Relaxed point defects in Zr3AlC2 (P63/mmc)

Each is one defect in a periodic cell, named by the atoms that it adds and removes. Nearby atoms may have rearranged, and its site needn't be the most stable one. Unless it was free, the lattice is the bulk crystal's, which may come from another functional.

One Zr vacancy (Al18C36Zr53), relaxed in r2SCAN:
107
Lattice="-10.0061 0 0 5.003 -8.6655 0 0 0 19.9385" pbc="T T T"
Zr -5.003 -8.636 0.03
Zr -6.645 -5.792 0.03
Zr -3.361 -5.792 0.03
Zr 0 -5.767 -0.002
Zr -1.659 -2.894 -0.002
Zr 1.659 -2.894 -0.002
C -3.25 -7.752 1.351
C 3.25 -7.752 1.351
C 0 -7.702 1.385
C -1.675 -4.818 1.419
C 1.675 -4.818 1.419
C -5.003 -4.716 1.351
C -6.672 -1.926 1.385
C -3.334 -1.926 1.385
C 0 -1.917 1.419
Zr -1.689 -6.768 2.565
Zr 1.689 -6.768 2.565
Zr -6.636 -3.856 2.565
Zr -3.37 -3.856 2.565
Zr -5.003 -0.963 2.575
Zr -8.325 -0.931 2.565
Zr -1.681 -0.931 2.565
Zr 0 -3.851 2.682
Al 0 -6.131 4.988
Al -2.607 -5.356 5.027
Al 2.607 -5.356 5.027
Al -8.032 -2.711 4.988
Al -5.003 -2.75 4.999
Al -1.974 -2.711 4.988
Al 0 -0.842 5.027
Al -6.551 -0.069 4.999
Al -3.456 -0.069 4.999
Zr -5.003 -6.74 7.294
Zr 0 -3.851 7.265
Zr -1.654 -6.747 7.397
Zr 1.654 -6.747 7.397
Zr -6.671 -3.836 7.397
Zr -3.335 -3.836 7.397
Zr -8.326 -0.971 7.397
Zr -5.003 -0.963 7.401
Zr -1.68 -0.971 7.397
C -3.361 -7.688 8.533
C 3.361 -7.688 8.533
C -5.003 -4.844 8.533
C 0 -7.704 8.596
C -1.655 -4.807 8.568
C 1.655 -4.807 8.568
C -6.67 -1.925 8.596
C -3.336 -1.925 8.596
C 0 -1.94 8.568
Zr -1.67 -8.664 9.988
Zr 1.67 -8.664 9.988
Zr 5.003 -8.665 9.961
Zr -3.336 -5.777 9.961
Zr 0 -5.764 9.965
Zr 3.336 -5.777 9.961
Zr -5.003 -2.891 9.988
Zr -1.657 -2.895 9.965
Zr 1.657 -2.895 9.965
C -5.003 -6.74 11.372
C -1.668 -6.738 11.388
C 1.668 -6.738 11.388
C -6.672 -3.853 11.388
C -3.334 -3.853 11.388
C 0 -3.851 11.389
C -8.34 -0.963 11.388
C -5.003 -0.963 11.394
C -1.666 -0.963 11.388
Zr -3.34 -7.7 12.567
Zr 0 -7.698 12.577
Zr 3.34 -7.7 12.567
Zr -5.003 -4.82 12.567
Zr -1.669 -4.815 12.571
Zr 1.669 -4.815 12.571
Zr -6.675 -1.928 12.577
Zr -3.331 -1.928 12.577
Zr 0 -1.924 12.571
Al -1.685 -8.656 14.946
Al 1.685 -8.656 14.946
Al 0 -5.753 14.95
Al -5.003 -2.908 14.946
Al -1.647 -2.9 14.95
Al 1.647 -2.9 14.95
Al -5.003 -8.653 14.954
Al -6.66 -5.783 14.954
Al -3.346 -5.783 14.954
Zr -3.342 -7.699 17.334
Zr 0 -7.689 17.306
Zr 3.342 -7.699 17.334
Zr -5.003 -4.822 17.334
Zr -1.672 -4.816 17.338
Zr 1.672 -4.816 17.338
Zr -6.682 -1.932 17.306
Zr -3.324 -1.932 17.306
Zr 0 -1.921 17.338
C -1.665 -6.738 18.51
C 1.665 -6.738 18.51
C -6.673 -3.85 18.51
C -3.333 -3.85 18.51
C 0 -3.851 18.527
C -8.339 -0.966 18.51
C -5.003 -0.963 18.487
C -1.667 -0.966 18.51
C -5.003 -6.74 18.561
Zr -5.003 -2.88 19.906
Zr -6.663 -0.004 19.906
Zr -3.343 -0.004 19.906

One C vacancy (Al18C35Zr54), relaxed in r2SCAN:
107
Lattice="-10.0061 0 0 5.003 -8.6655 0 0 0 19.9385" pbc="T T T"
Zr -3.335 -5.777 -0.001
Zr 3.335 -5.777 -0.001
Zr 0 -0.001 -0.001
C -3.335 -7.703 1.412
C 0 -7.703 1.411
C 3.335 -7.703 1.412
C -5.003 -4.813 1.412
C -1.668 -4.814 1.413
C 1.668 -4.814 1.413
C -6.671 -1.926 1.411
C -3.335 -1.926 1.411
C 0 -1.926 1.413
Zr -5.003 -6.74 2.597
Zr -1.668 -6.74 2.598
Zr 1.668 -6.74 2.598
Zr -6.67 -3.851 2.598
Zr -3.336 -3.851 2.598
Zr 0 -3.851 2.598
Zr -8.338 -0.962 2.598
Zr -5.003 -0.963 2.595
Zr -1.668 -0.962 2.598
Al -5.003 -8.662 4.984
Al -6.668 -5.779 4.984
Al -3.338 -5.779 4.984
Al 0 -5.784 4.986
Al -8.333 -2.885 4.986
Al -5.003 -2.881 4.982
Al -1.674 -2.885 4.986
Al -6.665 -0.004 4.982
Al -3.342 -0.004 4.982
Zr -5.003 -6.74 7.376
Zr -1.661 -6.749 7.362
Zr 1.661 -6.749 7.362
Zr 0 -3.851 7.378
Zr -6.667 -3.841 7.362
Zr -3.34 -3.841 7.362
Zr -8.327 -0.964 7.362
Zr -5.003 -0.963 7.372
Zr -1.679 -0.964 7.362
C -3.342 -7.699 8.563
C 0 -7.701 8.559
C 3.342 -7.699 8.563
C -5.003 -4.822 8.563
C -1.677 -4.82 8.567
C 1.677 -4.82 8.567
C -6.672 -1.926 8.559
C -3.334 -1.926 8.559
C 0 -1.915 8.567
Zr -3.277 -5.744 9.932
Zr 3.277 -5.744 9.932
Zr 0 -0.067 9.932
Zr -1.673 -8.662 9.975
Zr 1.673 -8.662 9.975
Zr 0 -5.775 9.973
Zr -5.003 -2.895 9.975
Zr -1.666 -2.889 9.973
Zr 1.666 -2.889 9.973
C -1.685 -6.739 11.386
C 1.685 -6.739 11.386
C -6.662 -3.867 11.386
C -3.344 -3.867 11.386
C 0 -3.851 11.391
C -5.003 -0.963 11.39
C -8.348 -0.948 11.386
C -1.658 -0.948 11.386
Zr -3.293 -7.727 12.614
Zr 0 -7.7 12.57
Zr 3.293 -7.727 12.614
Zr -5.003 -4.766 12.614
Zr -1.671 -4.816 12.575
Zr 1.671 -4.816 12.575
Zr -6.673 -1.927 12.57
Zr -3.333 -1.927 12.57
Zr 0 -1.922 12.575
Al 0 -5.779 14.949
Al -8.337 -2.888 14.949
Al -1.669 -2.888 14.949
Al -5.003 -8.652 14.957
Al -1.699 -8.648 14.952
Al 1.699 -8.648 14.952
Al -6.659 -5.784 14.957
Al -3.347 -5.784 14.957
Al -5.003 -2.925 14.952
Zr -3.337 -7.702 17.338
Zr 0 -7.704 17.332
Zr 3.337 -7.702 17.338
Zr -5.003 -4.816 17.338
Zr -1.668 -4.815 17.337
Zr 1.668 -4.815 17.337
Zr -6.669 -1.925 17.332
Zr -3.337 -1.925 17.332
Zr 0 -1.925 17.337
C -5.003 -6.74 18.526
C -1.668 -6.74 18.522
C 1.668 -6.74 18.522
C -6.671 -3.851 18.522
C -3.335 -3.851 18.522
C 0 -3.851 18.522
C -8.339 -0.963 18.522
C -5.003 -0.963 18.517
C -1.667 -0.963 18.522
Zr 0 -5.778 19.936
Zr -8.337 -2.888 19.936
Zr -5.003 -2.889 19.935
Zr -1.669 -2.888 19.936
Zr -6.671 0 19.935
Zr -3.335 0 19.935
